Relaxed structures: Pbam Bi2Al4O9(100) on I-4 Cu2ZnGeTe4(001)

3 cells of Bi2Al4O9(100) on 4 of Cu2ZnGeTe4(001), with [010] along [110]; the film is strained by +4.6% and −0.4% in the plane and −1.7% along its normal. The learned potential PET-MAD placed the film on the substrate, for up to three pairs of terminations. DFT then relaxed up to 6 Å on each side of the interface, with the rest of the substrate held and the rest of the film rigid, and the same atoms of each slab alone.

The interface (60 Al, 30 Bi, 32 Cu, 16 Ge, 135 O, 64 Te and 16 Zn atoms), relaxed in r2SCAN+rVV10:
353
Lattice="5.9938 5.9938 0 -11.9875 11.9875 0 0 0 56" pbc="T T F"
Ge 1.368 9.97 6.576
Ge -4.626 15.963 6.576
Te 1.425 7.291 6.686
Te -4.569 13.285 6.686
Te 1.09 2.091 6.901
Te -1.075 3.926 6.912
Te -4.904 8.085 6.901
Te -7.068 9.92 6.912
Te -1.348 10.322 6.886
Te -7.342 16.316 6.886
Cu 3.636 6.529 7.698
Cu -2.358 12.522 7.698
Cu 2.914 8.94 8.32
Cu -3.079 14.934 8.32
Zn 0.06 0.183 8.389
Cu 2.967 3.017 8.396
Zn -0.08 5.886 8.407
Zn -5.934 6.177 8.389
Cu -3.026 9.011 8.396
Zn -6.074 11.88 8.407
Te -1.523 7.536 9.856
Te 1.458 10.464 9.864
Te -7.516 13.53 9.856
Te -4.536 16.458 9.864
Te -1.576 1.617 9.985
Te 1.525 4.445 9.95
Te -7.57 7.611 9.985
Te -4.468 10.438 9.95
Cu 0 2.997 11.427
Ge -2.997 5.994 11.427
Ge 2.997 5.994 11.427
Cu -5.994 8.991 11.427
Cu 0 8.991 11.427
Ge -8.991 11.988 11.427
Ge -2.997 11.988 11.427
Cu -5.994 14.984 11.427
Te 1.432 1.493 12.934
Te -1.432 4.501 12.934
Te -4.562 7.486 12.934
Te 1.432 7.486 12.934
Te -7.426 10.495 12.934
Te -1.432 10.495 12.934
Te -4.562 13.48 12.934
Te -7.426 16.489 12.934
Cu 0 0 14.409
Zn -2.997 2.997 14.409
Zn 2.997 2.997 14.409
Cu -5.994 5.994 14.409
Cu 0 5.994 14.409
Zn -8.991 8.991 14.409
Zn -2.997 8.991 14.409
Cu -5.994 11.988 14.409
Te -4.501 4.562 15.884
Te 1.493 4.562 15.884
Te -1.493 7.426 15.884
Te 4.501 7.426 15.884
Te -10.495 10.555 15.884
Te -4.501 10.555 15.884
Te -7.486 13.42 15.884
Te -1.493 13.42 15.884
Ge 0 2.997 17.392
Cu -2.997 5.994 17.392
Cu 2.997 5.994 17.392
Ge -5.994 8.991 17.392
Ge 0 8.991 17.392
Cu -8.991 11.988 17.392
Cu -2.997 11.988 17.392
Ge -5.994 14.984 17.392
Te -1.565 4.489 18.899
Te 4.429 4.489 18.899
Te -4.429 7.498 18.899
Te 1.565 7.498 18.899
Te -7.559 10.483 18.899
Te -1.565 10.483 18.899
Te -10.423 13.492 18.899
Te -4.429 13.492 18.899
Zn 0 0 20.375
Cu -2.997 2.997 20.375
Cu 2.997 2.997 20.375
Zn -5.994 5.994 20.375
Zn 0 5.994 20.375
Cu -8.991 8.991 20.375
Cu -2.997 8.991 20.375
Zn -5.994 11.988 20.375
Te -1.504 1.565 21.849
Te 1.504 4.429 21.849
Te -7.498 7.559 21.849
Te -1.504 7.559 21.849
Te -4.489 10.423 21.849
Te 1.504 10.423 21.849
Te -7.498 13.552 21.849
Te -4.489 16.416 21.849
Cu 0 2.997 23.357
Ge -2.997 5.994 23.357
Ge 2.997 5.994 23.357
Cu -5.994 8.991 23.357
Cu 0 8.991 23.357
Ge -8.991 11.988 23.357
Ge -2.997 11.988 23.357
Cu -5.994 14.984 23.357
Te 1.389 1.505 24.818
Te -7.299 10.612 24.782
Te -4.603 13.474 24.832
Te -1.338 4.59 24.875
Te 1.322 7.411 24.937
Te -4.458 7.554 24.869
Te -1.398 10.485 24.883
Te -7.609 16.293 24.911
Zn -8.804 8.874 25.99
Zn -2.996 3.052 26.121
Cu -5.919 17.747 26.076
Cu -5.91 5.998 26.258
Zn -2.941 9.043 26.539
Cu -6.008 12.061 26.466
Zn 2.734 2.847 26.662
Cu -0.128 5.983 26.755
Te -10.158 10.546 27.394
Te 4.34 7.084 27.455
Te -6.985 7.977 27.49
Te 1.505 10.463 27.714
Te -4.488 10.62 27.885
Te -7.629 13.286 28.057
Te 1.066 4.264 28.354
Te -1.619 7.556 28.376
Bi -2.064 11.744 29.22
Bi 1.757 7.786 29.259
Cu -9.33 12.029 29.303
Bi -6.271 15.76 29.264
Ge -0.816 2.58 29.37
Cu -3.386 6.08 29.425
Ge -6.656 9.182 30.052
O -2.315 3.113 30.266
O -10.532 11.334 30.584
O -0.461 1.47 30.744
O -6.64 7.387 30.737
O -4.486 5.437 30.804
O -8.422 9.274 30.775
O -5.174 14.732 30.789
O 2.753 6.768 30.95
Al -0.942 8.939 30.92
O -3.186 12.614 30.867
O 0.811 8.737 30.966
O -1.249 10.647 31.013
O -7.133 16.749 31.021
Al -4.723 13.179 31.454
Al 3.297 5.259 31.589
Al -9.851 10.025 31.677
Al -11.804 12.004 31.721
Al -1.936 1.994 31.821
Al -5.896 6.008 31.822
Al -4.06 4.111 31.927
O -1.885 7.941 31.928
Al -2.021 13.868 31.92
O 2.166 4.06 32.044
O -5.892 12.049 31.987
O -8.696 11.108 32.744
O 1.198 1.208 32.779
O -0.716 3.126 32.769
O -2.759 5.2 32.782
O 4.341 6.349 32.829
O -4.723 7.169 32.812
O 2.66 8.655 32.826
O -3.704 14.191 32.783
Al 1.079 2.997 32.939
Al -2.95 6.975 32.927
O -6.859 9.165 32.87
O 0.483 10.479 32.932
Al -6.92 10.973 32.946
O -5.279 16.558 32.884
O -1.38 12.518 32.988
Bi 1.005 7.034 33.1
Bi -2.898 10.901 33.089
Bi -6.891 14.992 33.123
Bi -1.902 4.016 34.318
Bi -9.888 11.977 34.293
Bi -5.898 7.982 34.381
O -0.356 5.572 34.49
O -4.372 9.543 34.516
Al 0.036 9.988 34.547
O -8.346 13.563 34.488
O 1.506 3.441 34.588
Al 4.021 5.981 34.562
O -2.472 7.443 34.565
O -6.484 11.441 34.582
Al -3.96 13.916 34.571
O 2.251 6.195 34.685
O 0.256 8.212 34.704
O -1.736 10.148 34.714
O -3.748 12.153 34.699
O -5.72 14.179 34.734
O -7.74 16.196 34.684
Al 2.964 2.972 35.63
Al 1.045 4.9 35.627
O 5.001 6.931 35.629
Al -1.032 6.968 35.63
Al -2.951 8.896 35.627
O 1.005 10.927 35.629
Al -5.028 10.964 35.63
Al -6.947 12.891 35.627
O -2.991 14.923 35.629
O -0.22 3.684 36.561
O -2.242 5.695 36.557
O -4.216 7.68 36.561
O -6.238 9.691 36.557
O -8.212 11.676 36.561
O -10.234 13.686 36.557
Al -0.026 1.9 36.727
O 2.497 4.431 36.688
Al -4.022 5.896 36.727
O 0.394 6.329 36.74
O -1.499 8.427 36.688
Al -8.017 9.892 36.727
O -3.602 10.325 36.74
O -5.495 12.423 36.688
O -7.597 14.321 36.74
Bi 1.958 7.871 36.878
Bi -2.038 11.867 36.878
Bi -6.034 15.863 36.878
Bi -1.041 4.875 38.163
Bi -5.037 8.871 38.163
Bi -9.033 12.867 38.163
O -2.604 3.332 38.3
Al 2.971 4.898 38.313
O -6.6 7.328 38.3
Al -1.025 8.893 38.313
O -10.596 11.324 38.3
Al -5.02 12.889 38.313
O -0.5 1.435 38.352
O -4.496 5.431 38.352
O -8.492 9.427 38.352
O 2.777 6.681 38.481
O 0.755 8.693 38.481
O -1.219 10.677 38.481
O -3.24 12.688 38.481
O -5.214 14.673 38.481
O -7.236 16.684 38.481
O 2.007 3.933 39.413
Al 5.96 5.969 39.411
O -1.989 7.929 39.413
Al 4.043 7.898 39.414
Al 1.965 9.965 39.411
O -5.985 11.925 39.413
Al 0.047 11.894 39.414
Al -2.031 13.961 39.411
Al -3.949 15.89 39.414
O -0.742 3.174 40.345
O -2.762 5.185 40.345
O -4.738 7.17 40.345
O -6.758 9.18 40.345
O -8.734 11.165 40.345
O -10.754 13.176 40.345
Al 1.038 2.972 40.511
O 4.506 6.434 40.468
Al -2.958 6.967 40.511
O 2.615 8.536 40.525
O 0.51 10.43 40.468
Al -6.954 10.963 40.511
O -1.38 12.531 40.525
O -3.486 14.425 40.468
O -5.376 16.527 40.525
Bi 1.059 6.993 40.658
Bi -2.937 10.989 40.658
Bi -6.933 14.985 40.658
Bi -1.938 3.998 41.948
Bi -5.934 7.994 41.948
Bi -9.93 11.99 41.948
O 1.511 3.438 42.136
O -0.379 5.54 42.08
Al 4.034 5.968 42.093
O -2.485 7.434 42.136
O -4.375 9.536 42.08
Al 0.039 9.964 42.093
O -6.481 11.43 42.136
O -8.371 13.531 42.08
Al -3.957 13.96 42.093
O 2.255 6.168 42.261
O 0.234 8.181 42.261
O -1.741 10.164 42.261
O -3.762 12.177 42.261
O -5.737 14.159 42.261
O -7.758 16.173 42.261
Al 2.964 2.972 43.194
Al 1.045 4.9 43.192
O 5.001 6.931 43.194
Al -1.032 6.968 43.194
Al -2.951 8.896 43.192
O 1.005 10.927 43.194
Al -5.028 10.964 43.194
Al -6.947 12.891 43.192
O -2.991 14.923 43.194
O -0.25 3.676 44.099
O -2.249 5.676 44.096
O -4.246 7.672 44.099
O -6.245 9.672 44.096
O -8.242 11.668 44.099
O -10.241 13.668 44.096
O 2.495 4.427 44.225
O -1.501 8.422 44.225
O -5.497 12.418 44.225
Al -0.016 1.914 44.274
Al -4.012 5.909 44.274
O 0.37 6.299 44.313
Al -8.008 9.905 44.274
O -3.625 10.295 44.313
O -7.621 14.29 44.313
Bi 1.912 7.84 44.453
Bi -2.083 11.836 44.453
Bi -6.079 15.832 44.453
Bi -1.078 4.848 45.711
Bi -5.074 8.844 45.711
Bi -9.07 12.839 45.711
Al 2.887 4.826 45.891
Al -1.109 8.822 45.891
Al -5.105 12.818 45.891
O -0.268 1.655 46.04
O -2.678 3.251 45.959
O 4.678 4.685 46
O -4.264 5.651 46.04
O 2.757 6.618 46.004
O -6.674 7.247 45.959
O 0.682 8.681 46
O -8.26 9.647 46.04
O -1.239 10.614 46.004
O -10.67 11.243 45.959
O -3.314 12.677 46
O -5.235 14.61 46.004
O 1.815 3.766 46.761
O -2.181 7.762 46.761
O -6.177 11.758 46.761
Al 1.774 9.728 47.044
Al -2.222 13.724 47.044
Al -6.218 17.719 47.044
Al 3.801 7.714 47.055
Al -0.194 11.709 47.055
Al -4.19 15.705 47.055
Al 0.683 2.619 47.352
Al -3.312 6.615 47.352
Al -7.308 10.611 47.352
O 4.593 6.525 48.045
O 0.597 10.521 48.045
O -3.399 14.517 48.045
O -0.682 3.332 48.121
O -2.568 5.274 48.134
O -4.678 7.327 48.121
O -6.564 9.27 48.134
O -8.674 11.323 48.121
O -10.56 13.266 48.134
O 2.618 8.557 48.225
O -1.378 12.553 48.225
O -5.374 16.549 48.225
Bi -2.184 3.756 49.428
Bi -6.18 7.752 49.428
Bi -10.176 11.747 49.428

The strained slab of Pbam Bi2Al4O9(100) alone (60 Al, 30 Bi and 135 O atoms), relaxed in r2SCAN+rVV10:
225
Lattice="5.9938 5.9938 0 -11.9875 11.9875 0 0 0 33.6" pbc="T T F"
Bi 2.17 7.953 6.787
Bi -1.807 11.931 6.799
Bi -5.788 15.941 6.801
O 0.437 8.569 7.585
O -3.513 12.573 7.632
O 4.58 4.648 7.771
O -2.848 3.441 7.95
O -6.823 7.443 7.936
O -10.778 11.456 7.899
O -0.829 1.422 8.209
O -4.831 5.399 8.235
O 2.301 6.499 8.221
O -8.821 9.4 8.223
O -1.691 10.491 8.246
O -5.679 14.477 8.216
Al 3.293 5.189 8.792
Al -0.698 9.151 8.75
Al -4.688 13.152 8.757
Al -9.73 10.569 9.048
Al -1.757 2.549 9.07
Al -5.745 6.56 9.066
Al -0.006 0.203 9.159
Al -3.978 4.228 9.212
Al -7.976 8.221 9.198
O 2.315 3.915 9.399
O -1.678 7.901 9.403
O -5.675 11.903 9.401
O -0.616 3.432 10.121
O -4.606 7.432 10.122
O 0.421 9.755 10.132
O -8.6 11.427 10.12
O -3.577 13.77 10.136
O 1.09 1.258 10.226
O 4.392 5.828 10.158
O -1.165 12.575 10.247
O -5.18 16.584 10.201
Al 1.134 3.056 10.309
O -2.903 5.259 10.266
Al -2.856 7.056 10.321
O 2.828 8.577 10.26
O -6.896 9.255 10.254
Al -6.85 11.053 10.318
Bi 1.092 7.112 10.506
Bi -2.9 11.106 10.498
Bi -6.899 15.103 10.491
Bi -9.911 12.068 11.747
Bi -1.901 4.056 11.771
Bi -5.901 8.06 11.768
O -0.372 5.587 11.888
Al 4.033 5.904 11.937
O -4.368 9.582 11.889
Al 0.045 9.893 11.927
O -8.366 13.578 11.886
Al -3.951 13.889 11.928
O 1.511 3.45 11.976
O -2.482 7.451 11.982
O -1.712 10.164 12.047
O -6.477 11.446 11.98
O -5.708 14.166 12.045
O 2.274 6.169 12.063
O 0.301 8.164 12.236
O -3.692 12.161 12.235
O -7.691 16.157 12.227
Al 2.959 2.969 13.012
Al 1.04 4.896 13.009
O 4.996 6.928 13.011
Al -1.037 6.964 13.012
Al -2.956 8.892 13.009
O 1 10.923 13.011
Al -5.033 10.96 13.012
Al -6.951 12.888 13.009
O -2.996 14.919 13.011
O -0.225 3.681 13.944
O -2.247 5.691 13.939
O -4.221 7.676 13.944
O -6.243 9.687 13.939
O -8.217 11.672 13.944
O -10.239 13.683 13.939
Al -0.031 1.897 14.109
O 2.492 4.428 14.07
Al -4.026 5.892 14.109
O 0.389 6.326 14.122
O -1.503 8.424 14.07
Al -8.022 9.888 14.109
O -3.606 10.322 14.122
O -5.499 12.42 14.07
O -7.602 14.317 14.122
Bi 1.953 7.868 14.26
Bi -2.043 11.864 14.26
Bi -6.039 15.86 14.26
Bi -1.046 4.871 15.545
Bi -5.042 8.867 15.545
Bi -9.038 12.863 15.545
O -0.505 1.431 15.734
O -2.609 3.329 15.682
Al 2.966 4.894 15.695
O -4.501 5.427 15.734
O -6.605 7.324 15.682
Al -1.029 8.89 15.695
O -8.496 9.423 15.734
O -10.601 11.32 15.682
Al -5.025 12.886 15.695
O 2.772 6.678 15.863
O 0.751 8.689 15.863
O -1.223 10.674 15.863
O -3.245 12.685 15.863
O -5.219 14.669 15.863
O -7.241 16.681 15.863
O 2.002 3.93 16.795
Al 5.956 5.966 16.794
O -1.994 7.926 16.795
Al 4.038 7.895 16.797
Al 1.96 9.961 16.794
O -5.989 11.922 16.795
Al 0.042 11.89 16.797
Al -2.036 13.957 16.794
Al -3.954 15.886 16.797
O -0.747 3.17 17.727
O -2.767 5.181 17.727
O -4.743 7.166 17.727
O -6.763 9.177 17.727
O -8.738 11.162 17.727
O -10.759 13.173 17.727
O 4.501 6.43 17.85
O 0.505 10.426 17.85
O -3.491 14.422 17.85
Al 1.033 2.968 17.893
Al -2.963 6.964 17.893
O 2.611 8.532 17.907
Al -6.959 10.96 17.893
O -1.385 12.528 17.907
O -5.381 16.524 17.907
Bi 1.054 6.99 18.04
Bi -2.942 10.986 18.04
Bi -6.938 14.981 18.04
Bi -1.943 3.995 19.33
Bi -5.939 7.991 19.33
Bi -9.935 11.987 19.33
O 1.506 3.435 19.518
O -0.384 5.536 19.462
Al 4.03 5.965 19.475
O -2.49 7.431 19.518
O -4.38 9.532 19.462
Al 0.034 9.96 19.475
O -6.486 11.426 19.518
O -8.376 13.528 19.462
Al -3.962 13.956 19.475
O 2.25 6.164 19.643
O 0.229 8.178 19.643
O -1.746 10.16 19.643
O -3.767 12.173 19.643
O -5.742 14.156 19.643
O -7.762 16.169 19.643
Al 2.959 2.969 20.577
Al 1.04 4.896 20.574
O 4.996 6.928 20.576
Al -1.037 6.964 20.577
Al -2.956 8.892 20.574
O 1 10.923 20.576
Al -5.033 10.96 20.577
Al -6.951 12.888 20.574
O -2.996 14.919 20.576
O -0.255 3.672 21.481
O -2.254 5.673 21.478
O -4.251 7.668 21.481
O -6.25 9.669 21.478
O -8.247 11.664 21.481
O -10.246 13.665 21.478
O 2.49 4.423 21.608
O -1.506 8.419 21.608
O -5.502 12.415 21.608
Al -0.021 1.91 21.656
Al -4.017 5.906 21.656
O 0.366 6.295 21.695
Al -8.013 9.902 21.656
O -3.63 10.291 21.695
O -7.626 14.287 21.695
Bi 1.908 7.836 21.835
Bi -2.088 11.832 21.835
Bi -6.084 15.828 21.835
Bi -1.083 4.844 23.093
Bi -5.079 8.84 23.093
Bi -9.074 12.836 23.093
O -2.683 3.248 23.341
Al 2.882 4.823 23.273
O -6.679 7.244 23.341
Al -1.114 8.819 23.273
O -10.675 11.24 23.341
Al -5.109 12.815 23.273
O -0.273 1.652 23.422
O 4.673 4.682 23.382
O -4.269 5.648 23.422
O 2.752 6.615 23.386
O 0.677 8.678 23.382
O -8.264 9.643 23.422
O -1.244 10.611 23.386
O -3.319 12.674 23.382
O -5.24 14.606 23.386
O 1.81 3.762 24.143
O -2.186 7.758 24.143
O -6.181 11.754 24.143
Al 3.797 7.71 24.437
Al 1.769 9.724 24.427
Al -0.199 11.706 24.437
Al -2.227 13.72 24.427
Al -4.195 15.702 24.437
Al -6.222 17.716 24.427
Al 0.679 2.616 24.734
Al -3.317 6.612 24.734
Al -7.313 10.607 24.734
O 4.588 6.522 25.427
O 0.592 10.518 25.427
O -3.404 14.514 25.427
O -0.687 3.328 25.503
O -2.573 5.271 25.517
O -4.683 7.324 25.503
O -6.569 9.267 25.517
O -8.679 11.32 25.503
O -10.564 13.263 25.517
O 2.613 8.554 25.607
O -1.383 12.55 25.607
O -5.378 16.545 25.607
Bi -2.189 3.752 26.81
Bi -6.185 7.748 26.81
Bi -10.18 11.744 26.81
